Relaxed structures: In0.9375Ga0.0625As/GaAs0.125Sb0.875 on GaSb(001)

Each layer is strained to the substrate's lattice, and an alloy is one quasirandom cell.

A superlattice of the two layers (As28Ga25In23Sb20), relaxed in r2SCAN:
96
Lattice="8.6394 0 0 0 8.6394 0 0 0 36.0247" pbc="T T T"
In 4.285 4.221 0.641
In 4.312 0.093 0.689
In 0.034 4.302 0.738
In 0.004 0.018 0.791
As 6.451 0.026 2.238
As 6.454 4.295 2.177
As 2.185 0.036 2.264
As 2.186 4.282 2.254
In 2.184 6.477 3.727
In 6.453 6.465 3.7
In 2.163 2.161 3.83
In 6.476 2.176 3.761
As 8.63 6.475 5.204
As 4.349 2.165 5.318
As 8.611 2.164 5.308
As 4.327 6.475 5.254
In 4.346 4.347 6.803
In 8.613 4.357 6.782
In 4.348 8.613 6.796
In 8.611 8.603 6.776
As 2.155 4.325 8.261
As 2.156 8.636 8.26
As 6.485 4.425 8.355
As 6.485 8.534 8.354
In 2.158 2.163 9.767
In 6.482 2.16 9.762
In 2.16 6.478 9.77
Ga 6.482 6.479 9.768
As 4.426 6.476 11.179
As 8.535 6.476 11.179
As 4.325 2.165 11.273
As 8.635 2.166 11.271
In 4.346 8.612 12.739
In 8.616 8.615 12.732
In 4.36 4.348 12.758
In 8.602 4.346 12.752
As 2.157 4.349 14.222
As 2.157 8.611 14.217
As 6.485 4.329 14.334
As 6.485 8.631 14.279
In 2.162 2.159 15.703
In 6.482 2.133 15.808
In 2.147 6.481 15.77
In 6.494 6.509 15.837
As 0.041 2.141 17.29
As 4.284 2.141 17.282
As 4.291 6.5 17.308
As 0.03 6.498 17.363
Ga 4.221 0.005 18.639
Ga 0.017 4.288 18.603
Ga 4.306 4.316 18.556
Ga 0.103 0.033 18.68
As 2.184 0.024 20.096
Sb 6.461 0.021 20.082
Sb 2.184 4.306 20.102
Sb 6.459 4.292 20.08
Ga 6.475 6.48 21.547
Ga 2.174 6.582 21.484
Ga 2.251 2.07 21.567
Ga 6.376 2.15 21.638
Sb 0.007 2.141 23.037
As 4.302 2.139 23.039
Sb 0.016 6.498 23.029
Sb 4.311 6.493 23.04
Ga 4.32 0.096 24.483
Ga 4.307 4.217 24.464
Ga 0.009 4.317 24.534
Ga 8.637 0.002 24.564
Sb 2.176 0.014 26.04
Sb 6.462 0.019 26.042
Sb 2.173 4.301 26.034
Sb 6.465 4.301 26.044
Ga 2.176 6.475 27.544
Ga 6.482 2.143 27.597
Ga 2.16 2.161 27.568
Ga 6.46 6.497 27.567
Sb 0.019 2.146 29.101
Sb 4.303 2.146 29.099
Sb 0.015 6.495 29.094
Sb 4.301 6.495 29.096
Ga 0.001 4.31 30.601
Ga 4.319 4.322 30.581
Ga 0.1 0.014 30.675
Ga 4.222 -0.001 30.654
As 2.179 0.018 32.096
Sb 6.464 0.01 32.099
Sb 2.175 4.314 32.101
Sb 6.464 4.303 32.112
Ga 2.164 6.585 33.5
Ga 2.246 2.069 33.57
Ga 6.485 6.485 33.594
Ga 6.371 2.145 33.66
Sb 0.013 2.135 35.032
As 4.288 2.133 35.029
Sb 4.297 6.5 35.047
Sb 0.031 6.505 35.059
